Relaxed structures: amorphous Hf67Lu33 oxynitride with 34% N

A learned potential made each cell by melting and quenching, and DFT then relaxed it at 0 K.

A cell of the glass, with its volume free (Hf26Lu13N21O40), relaxed in r2SCAN+rVV10:
100
Lattice="10.9899 0 0 0 10.9899 0 0 0 10.9899" pbc="T T T"
Hf 4.018 3.271 0.129
Lu 0.233 8.628 0.425
N 7.191 6.6 0.514
O 6.167 3.883 0.666
Lu 2.821 0.277 0.848
O 6.765 0.948 0.786
N 0.713 10.687 0.88
Hf 8.019 2.714 1.001
O 1.828 7.217 1.024
Hf 8.456 10.473 0.963
N 9.157 8.563 1.382
O 9.192 4.302 1.464
Lu 5.775 8.26 1.474
N 3.519 4.631 1.681
N 9.298 1.314 1.952
N 4.127 2.063 2.036
N 4.386 10.028 1.956
Lu 8.494 6.359 2.442
Hf 5.453 3.92 2.635
Hf 2.586 6.254 2.591
Hf 0.233 0.304 2.723
Hf 5.488 0.637 2.686
O 4.366 7.295 2.85
O 7.241 10.394 2.838
O 1.04 2.142 2.904
Lu 10.392 3.584 3.127
Hf 2.685 3.296 3.196
O 1.224 4.847 3.213
N 6.994 7.775 3.291
N 6.817 2.383 3.351
O 6.767 5.185 3.351
Hf 3.598 9.229 3.679
N 1.884 10.438 3.781
Hf 8.401 0.788 3.901
N 9.832 10.31 3.959
N 4.225 4.634 4.176
N 9.085 4.935 4.228
O 2.139 7.686 4.153
O 9.808 7.533 4.301
Hf 5.781 6.676 4.472
Hf 8.198 8.849 4.484
O 4.65 10.897 4.539
O 9.319 2.345 4.756
O 3.187 2.36 4.963
Hf 7.613 3.729 4.959
Lu 0.349 9.001 5.013
O 4.537 8.153 5.288
Hf 2.373 0.569 5.476
Hf 10.255 5.893 5.544
O 7.467 10.641 5.536
O 0.344 4.146 5.831
O 0.609 1.146 5.944
O 7.235 7.575 5.85
Hf 4.399 3.81 6.041
O 6.278 5.12 5.993
Hf 2.947 7.47 6.318
Hf 5.632 0.377 6.373
N 5.971 2.358 6.408
O 0.925 6.901 6.399
O 2.005 9.47 6.418
O 3.301 5.546 6.64
Hf 10.273 2.437 6.731
O 9.935 9.029 6.731
O 8.483 3.581 6.822
O 3.653 0.335 7.105
O 2.972 3.247 7.414
N 9.499 5.983 7.43
Hf 7.453 6.245 7.376
Hf 1.484 4.572 7.467
O 9.125 1.193 7.889
Lu 8.465 10.123 7.859
Lu 10.788 7.632 8.172
N 3.638 8.084 8.169
N 6.242 10.536 8.205
Lu 7.276 2.628 8.325
N 0.163 3.225 8.437
O 5.759 6.521 8.454
O 7.674 8.072 8.55
Hf 2.483 9.81 8.463
O 1.248 0.402 8.705
Lu 3.029 1.698 8.754
O 1.144 5.834 8.96
Hf 5.476 8.47 8.979
O 7.476 4.757 9.054
Lu 9.777 4.742 9.385
O 1.286 8.569 9.513
N 5.177 2.208 9.589
Lu 10.556 1.078 9.788
N 3.796 10.54 9.928
O 3.995 4.949 9.987
Lu 2.775 6.795 10.014
N 9.272 10.176 10.024
Hf 5.672 0.308 10.059
O 10.006 6.909 10.123
O 8.785 2.638 10.167
Hf 5.975 5.552 10.262
Hf 8.353 7.945 10.547
O 4.795 7.46 10.644
O 2.403 2.183 10.75
O 6.705 9.437 10.837

A cell of the glass, with its volume free (Hf27Lu13N21O42), relaxed in r2SCAN+rVV10:
103
Lattice="11.0105 0 0 0 11.0105 0 0 0 11.0105" pbc="T T T"
N 4.279 1.044 0.219
Lu 2.707 2.598 0.34
Hf 9.749 3.007 0.304
N 0.565 7.157 0.339
N 6.297 7.255 0.283
O 6.734 9.874 0.447
O 0.92 10.182 0.437
Hf 1.512 5.449 0.621
N 3.407 6.252 0.958
O 9.49 1.051 1.1
Lu 5.882 2.658 1.148
O 0.48 3.579 1.109
Lu 2.401 8.407 1.105
O 9.292 8.898 1.051
O 8.575 6.449 1.329
Hf 4.983 10.66 1.452
O 5.834 4.802 1.608
O 8.271 3.323 1.694
Hf 7.339 8.328 1.712
Hf 10.42 10.427 1.775
Hf 10.314 7.199 2.222
O 6.304 0.986 2.427
N 3.051 2.912 2.562
Hf 7.686 5.032 2.636
O 0.666 8.768 2.557
O 0.999 5.931 2.711
Hf 4.477 6.38 2.725
N 3.604 10.885 2.926
N 3.321 8.081 3.067
O 6.571 6.651 3.197
Lu 9.354 2.014 3.322
N 6.208 9.226 3.266
O 8.898 10.667 3.274
O 9.504 5.668 3.391
N 0.197 0.588 3.556
Hf 1.853 4.061 3.646
Hf 1.771 10.372 3.646
O 9.21 8.196 3.762
N 3.259 5.57 4.123
Hf 7.022 10.974 4.092
Hf 3.95 1.757 4.237
O 8.086 3.889 4.279
Hf 1.873 7.191 4.288
O 10.891 3.274 4.405
N 5.394 3.256 4.546
Lu 4.385 9.483 4.539
O 0.81 8.95 4.915
O 8.252 1.411 5.001
Lu 7.26 7.733 4.964
Hf 9.848 9.798 5.077
N 5.39 0.407 5.243
Hf 9.657 4.919 5.233
N 2.457 0.236 5.369
N 2.605 3.081 5.389
O 0.44 5.988 5.382
Hf 0.901 1.694 5.505
Hf 4.314 4.596 5.714
Hf 6.988 2.816 5.842
O 3.038 8.16 5.764
N 7.873 9.657 5.983
O 8.555 6.532 6.185
N 5.498 6.627 6.194
O 10.934 0.077 6.499
O 10.306 8.698 6.803
Lu 1.702 9.632 6.778
N 8.457 4.101 6.855
N 5.67 3.965 7.196
O 3.045 5.431 7.214
N 0.323 2.465 7.331
Lu 5.899 10.931 7.292
Hf 6.912 5.647 7.405
Lu 0.097 6.773 7.375
Hf 3.804 7.319 7.484
O 7.105 1.693 7.662
Hf 8.59 8.908 7.886
Lu 2.026 3.732 8.095
O 0.217 4.89 8.207
O 1.743 7.789 8.171
N 4.382 9.455 8.198
Hf 9.782 3.538 8.276
O 4.58 1.315 8.441
O 7.172 7.492 8.532
Hf 0.208 0.835 8.58
O 1.593 10.302 8.827
Hf 5.9 2.833 8.9
O 7.117 10.02 8.905
O 9.716 7.455 9.001
O 9.769 10.22 9.082
O 4.6 6.898 9.268
O 6.717 4.97 9.429
Hf 3.45 0.036 9.532
O 1.98 1.665 9.472
N 9.823 1.899 9.597
Hf 5.719 8.658 9.772
Lu 0.286 8.763 9.823
O 2.213 4.391 10.113
O 9.367 4.521 10.098
Lu 8.27 6.354 10.209
Lu 8.209 0.337 10.268
O 7.088 2.14 10.464
O 4.675 3.578 10.482
Hf 5.028 5.621 10.751
O 4.035 9.396 10.966

A cell of the glass, with its volume free (Hf26Lu13N21O40), relaxed in r2SCAN+rVV10:
100
Lattice="11.0629 0 0 0 11.0629 0 0 0 11.0629" pbc="T T T"
O 7.315 8.923 0.145
O 1.65 9.95 0.134
O 6.756 1.749 0.321
O 9.763 2.067 0.447
Lu 6.778 6.664 0.511
O 2.226 7.541 0.829
O 10.168 9.824 0.813
N 10.805 6.896 1.049
O 0.618 4.358 1.122
Hf 3.716 8.934 1.245
O 9.013 4.844 1.745
O 3.3 4.952 1.805
Hf 8.363 9.471 1.775
N 0.948 1.184 1.954
N 4.562 1.603 1.999
Hf 10.72 2.833 2.015
Hf 1.516 6.029 2.01
O 7.753 7.582 2.215
Hf 6.635 1.56 2.386
O 6.256 5.514 2.544
Lu 0.533 9.919 2.594
Hf 9.602 6.695 2.685
O 4.969 8.153 2.661
O 8.701 2.343 2.842
N 2.809 10.043 2.835
Hf 2.818 1.012 2.875
N 7.279 10.789 2.932
N 9.859 8.67 3.256
Hf 7.852 4.135 3.447
Lu 4.594 4.52 3.537
O 2.398 6.961 3.608
O 0.111 5.891 3.66
N 6.194 2.991 3.924
Hf 6.406 7.243 3.856
O 0.044 3.025 4.006
O 8.306 6.008 4.237
O 10.769 10.9 4.316
Lu 3.455 8.635 4.37
Lu 9.604 1.652 4.84
N 2.594 1.466 4.923
O 2.795 4.685 4.916
Lu 6.676 10.466 5.024
N 5.242 6.128 5.111
O 7.718 8.45 5.125
Hf 9.706 9.116 5.234
Hf 1.175 6.673 5.257
O 5.279 8.931 5.346
N 8.476 3.484 5.369
N 1.412 8.836 5.364
Hf 1.474 3.235 5.482
Hf 1.294 11.044 5.721
Lu 9.337 5.348 5.987
O 8.539 10.989 6.015
Hf 6.658 2.745 6.128
O 5.77 0.966 6.151
O 0.385 4.937 6.203
O 0.131 1.737 6.393
N 10.414 7.46 6.514
Hf 4.098 5.259 6.571
O 10.723 10.166 6.815
N 5.079 3.582 6.955
O 2.397 6.717 7.038
Lu 6.268 7.823 6.959
Lu 3.874 1.643 7.107
O 7.895 6.158 7.338
N 2.182 3.254 7.471
Hf 0.961 8.723 7.504
N 2.227 10.646 7.469
Hf 9.052 10.522 8.04
O 7.545 3.249 8.148
N 5.197 6.217 8.08
N 7.824 8.875 8.18
Lu 1.173 5.171 8.295
Hf 0.635 2.176 8.395
O 4.838 8.929 8.352
Hf 9.189 7.349 8.519
Hf 6.796 5.007 8.715
O 7.572 0.428 9.021
O 4.468 0.773 8.985
O 10.112 0.928 9.055
Hf 3.879 7.345 9.142
O 10.447 9.133 9.075
O 2.151 8.508 9.211
N 10.744 3.772 9.269
N 11.02 6.642 9.429
Hf 2.873 10.562 9.46
Lu 6.27 9.926 9.615
O 2.813 5.617 9.663
O 1.723 1.141 9.759
Lu 8.443 2.175 9.832
N 8.29 5.977 9.971
O 3.671 2.947 10.569
O 5.917 4.778 10.574
Hf 10.157 5.246 10.739
Hf 0.502 8.224 10.741
O 4.739 7.285 10.945
Lu 0.115 0.507 11.031
Hf 4.791 1.402 11.014
Hf 3.965 4.76 10.997
N 4.423 10.335 11.033

A cell of the glass, with its volume free (Hf26Lu13N21O40), relaxed in r2SCAN+rVV10:
100
Lattice="10.9569 0 0 0 10.9569 0 0 0 10.9569" pbc="T T T"
Hf 2.731 5.009 0.027
N 7.709 7.182 0.058
N 3.884 10.47 0.066
Hf 5.748 9.76 0.336
N 9.637 3.627 0.528
O 3.816 3.087 0.733
N 10.622 6.491 0.822
N 1.554 1.194 0.93
Hf 10.937 10.722 0.929
N 1.261 3.919 1.004
O 9.526 9.142 1.077
Hf 8.508 2.03 1.23
O 5.862 5.444 1.194
O 6.828 0.23 1.54
O 3.176 5.793 1.814
Hf 7.148 6.762 2.103
O 6.415 8.697 2.098
Lu 2.777 10.36 2.085
Hf 2.323 2.623 2.192
Hf 10.735 4.651 2.225
O 3.845 8.557 2.337
O 9.544 0.592 2.43
O 6.759 2.823 2.369
O 8.69 5.532 2.378
Hf 10.364 7.725 2.469
Hf 8.067 9.945 2.511
N 0.905 9.114 2.646
O 9.475 3.103 3.018
Lu 4.618 4.768 2.983
Lu 2.397 7.296 3.212
O 4.276 0.118 3.448
O 1.547 0.823 3.622
O 3.998 2.757 3.552
N 8.676 8.153 3.629
N 1.074 3.479 3.674
Hf 6.023 1.304 3.824
N 0.245 6.235 3.849
O 6.314 5.807 3.894
Hf 10.684 1.873 4.035
Lu 7.814 4.073 3.957
Lu 5.048 9.152 4.033
N 7.076 10.455 4.256
O 3.21 5.654 4.436
Lu 0.902 9.86 4.796
O 9.844 0.05 4.949
N 2.751 8.714 4.996
Lu 3.091 1.416 5.124
N 7.237 2.341 5.117
Hf 1.571 4.811 5.206
Hf 8.538 9.404 5.399
Hf 9.895 6.671 5.506
O 5.012 1.088 5.748
O 8.374 5.166 5.847
N 10.263 2.66 5.889
O 5.254 7.998 5.878
O 10.509 8.586 5.872
Lu 6.417 6.239 6.212
Hf 8.673 1.343 6.252
O 1.501 0.406 6.39
O 2.414 3.152 6.425
O 8.155 7.696 6.441
N 0.032 5.34 6.583
Hf 3.412 7.902 6.651
O 5.316 4.447 6.827
Lu 5.957 2.451 7.075
O 7.878 10.449 7.083
N 2.689 6.004 7.163
Hf 0.756 2.1 7.368
Hf 9.263 4.224 7.575
O 10.112 0.672 7.785
N 7.998 2.383 7.892
Hf 3.565 4.319 7.964
O 2.929 9.159 8.196
O 6.245 6.999 8.251
Lu 0.584 10.08 8.292
Hf 0.925 5.927 8.409
Lu 7.627 8.671 8.389
O 0.483 7.871 8.479
O 10.509 3.115 8.65
O 4.641 2.485 8.89
N 9.765 5.77 8.972
O 1.45 1.142 9.051
Hf 8.44 0.711 9.22
N 1.889 4.045 9.233
O 9.435 9.454 9.195
O 6.848 10.257 9.695
O 7.203 4.691 9.821
O 4.451 5.028 9.76
Hf 6.003 6.395 10.111
O 2.202 6.767 10.133
Hf 2.912 8.687 10.109
Lu 3.21 1.392 10.177
Hf 10.42 8.015 10.297
Hf 0.309 2.712 10.517
O 4.863 8.049 10.521
O 7.329 1.9 10.551
N 1.006 9.446 10.574
N 9.837 1.019 10.723
Lu 5.805 3.35 10.731
Hf 8.904 5.407 10.74

A cell of the glass, with its volume free (Hf27Lu13N21O42), relaxed in r2SCAN+rVV10:
103
Lattice="11.1388 0 0 0 11.1388 0 0 0 11.1388" pbc="T T T"
Hf 7.417 5.688 0.204
N 10.766 0.261 0.339
Hf 4.862 3.843 0.272
O 7.91 2.494 0.377
O 1.065 8.919 0.493
Hf 1.735 10.977 0.524
Hf 9.213 9.964 0.733
O 4.653 8.16 0.761
Hf 6.58 0.953 1
O 7.559 7.788 1.044
Hf 9.704 1.858 1.102
N 5.678 5.346 1.492
O 10.962 3.484 1.637
O 2.633 3.551 1.795
N 8.424 0.44 1.899
N 2.426 6.71 1.919
O 8.389 5.32 2.093
Hf 0.569 7.715 2.072
O 9.852 8.704 2.098
O 5.536 2.529 2.189
Hf 4.601 6.918 2.332
O 5.378 10.995 2.274
N 2.216 0.587 2.444
O 10.604 1.31 2.951
Hf 1.291 2.471 2.969
Lu 8.252 7.399 3.127
Hf 4.125 1.402 3.16
Lu 6.611 4.171 3.209
Hf 9.893 4.477 3.184
O 10.608 6.409 3.25
O 6.108 7.805 3.409
O 8.541 2.886 3.452
O 1.061 8.956 3.453
Lu 2.362 5.186 3.55
O 3.884 8.629 3.773
O 7.627 9.955 3.755
Hf 8.722 0.795 3.879
Hf 0.609 10.906 3.905
Hf 5.595 9.814 3.981
O 0.6 4.046 4.106
O 4.417 5.524 4.093
N 3.124 2.864 4.355
O 7.225 5.75 4.507
O 0.953 1.611 4.83
N 4.664 0.401 4.871
Hf 2.357 8.506 5.005
N 10.03 10.727 5.04
O 9.663 4.733 5.224
O 1.673 6.589 5.17
O 8.998 7.834 5.191
N 6.19 3.173 5.519
Lu 5.577 6.866 5.496
O 7.618 0.631 5.604
N 1.663 10.323 5.601
Lu 10.677 6.614 5.731
Hf 8.269 9.603 5.707
Hf 4.288 3.836 5.806
Lu 2.679 1.07 6.092
N 6.176 9.079 6.056
Lu 11.045 3.166 6.183
Lu 7.758 4.574 6.249
Hf 5.891 1.298 6.366
O 3.607 7.989 6.476
Hf 0.02 10.493 6.864
O 0.543 8.265 7.008
N 4.088 5.353 7.1
O 4.134 2.318 7.171
O 0.578 5.002 7.22
N 6.717 6.218 7.293
N 0.637 1.309 7.388
Lu 2.277 6.457 7.562
Hf 4.784 9.129 7.631
N 9.099 9.618 7.616
O 4.073 10.927 7.61
N 9.176 3.614 7.697
O 9.654 6.782 8.097
Hf 7.761 7.6 8.24
O 6.733 1.133 8.293
Hf 10.246 4.847 8.782
O 6.452 9.276 8.815
Hf 5.144 5.714 8.893
O 0.426 10.261 8.941
O 4.064 7.61 8.987
Hf 10.851 8.378 8.955
Hf 7.97 10.801 8.967
O 9.234 1.14 9.443
Hf 0.178 1.289 9.368
Lu 7.802 2.904 9.372
Lu 3.831 0.914 9.472
O 1.109 7.01 9.487
O 0.036 3.328 9.788
N 6.729 6.967 9.866
N 6.263 4.341 10.045
O 9.251 8.859 10.124
N 3.522 4.858 10.224
O 8.974 4.919 10.322
N 1.99 1.556 10.463
O 3.271 10.198 10.521
O 5.167 1.794 10.834
Lu 2.796 7.845 10.797
Hf 6.307 8.66 10.923
N 7.259 10.531 10.938
Lu 1.755 3.78 10.993

A cell of the glass, with its volume free (Hf26Lu13N21O40), relaxed in r2SCAN+rVV10:
100
Lattice="10.9489 0 0 0 10.9489 0 0 0 10.9489" pbc="T T T"
Hf 5.698 1.103 0.013
O 8.035 3.594 0.384
N 8.311 7.801 0.398
Lu 3.185 9.495 0.578
Lu 8.989 5.742 0.934
O 10.099 0.332 1.042
N 4.952 2.867 0.973
Hf 0.912 3.78 1.002
Hf 6.092 7.34 1.045
Hf 8.573 9.853 1.031
O 7.395 0.66 1.142
N 1.733 1.832 1.076
O 4.632 5.521 1.143
N 1.699 6.954 1.169
Hf 8.954 2.158 1.454
Hf 6.422 4.236 1.5
O 4.367 0.248 1.68
O 1.444 9.686 1.878
O 10.087 3.94 2.132
O 6.985 9.033 2.068
Hf 3.384 2.125 2.299
Hf 3.087 6.137 2.407
N 2.394 4.09 2.478
O 9.983 6.591 2.687
N 4.549 7.863 2.691
Hf 0.617 8.016 2.706
O 9.722 9.311 2.686
O 7.357 3.077 2.879
N 6.979 5.99 2.894
Lu 5.453 10.019 3.111
Lu 0.334 0.17 3.2
O 9.615 1.635 3.254
Lu 8.385 7.84 3.457
O 2.147 1.197 3.852
O 1.969 7.022 3.914
Lu 9.276 4.752 3.995
O 4.378 2.33 4.184
Hf 5.551 6.907 4.196
O 6.916 0.219 4.369
O 4.206 5.292 4.396
O 0.75 9.282 4.377
Lu 6.019 3.765 4.699
Lu 2.186 3.97 4.757
Hf 8.482 1.465 4.887
N 6.67 8.459 4.922
O 4.234 10.152 4.876
O 0.155 4.638 4.984
O 8.132 3.389 5.326
N 10.189 0.51 5.503
Hf 3.357 0.927 5.499
N 9.368 7.059 5.459
Lu 2.617 8.637 5.458
O 6.364 5.785 5.923
Lu 10.216 9.236 5.978
Hf 6.343 10.238 6.082
O 2.01 2.42 6.377
O 4.902 3.565 6.516
Hf 0.189 5.966 6.518
N 2.253 5.221 6.63
Hf 7.612 7.38 6.56
O 7.415 1.028 6.712
Hf 4.255 5.559 6.66
N 4.245 7.639 6.661
O 0.919 7.923 6.742
N 2.124 10.62 6.829
O 4.849 0.591 7.003
Hf 0.477 1.045 7.028
N 8.09 9.423 7.112
Lu 6.06 2.351 7.839
N 0.076 4.612 8.024
O 10.557 10.297 7.969
O 9.794 1.804 8.164
Hf 1.831 3.82 8.154
O 8.693 6.289 8.192
Hf 8.549 0.223 8.274
O 7.456 3.805 8.428
N 6.628 7.682 8.565
Hf 1.155 9.031 8.561
Lu 3.3 0.6 8.693
Hf 4.597 7.713 8.733
N 4.687 5.567 8.759
O 1.44 1.856 8.885
Hf 6.82 5.613 8.942
Lu 9.456 3.683 9.204
O 2.531 7.631 9.228
O 7.027 1.117 9.394
O 4.455 2.466 9.36
Hf 8.712 8.093 9.377
N 10.763 7.816 9.472
O 8.727 10.064 9.957
N 1.9 10.338 9.953
O 4.638 10.644 10.065
N 2.186 4.475 10.19
Hf 1.155 6.45 10.225
Hf 4.161 4.285 10.405
Hf 0.663 0.866 10.682
O 10.586 5.148 10.727
O 10.378 2.55 10.837
O 4.746 8.112 10.787
N 6.816 5.648 10.909
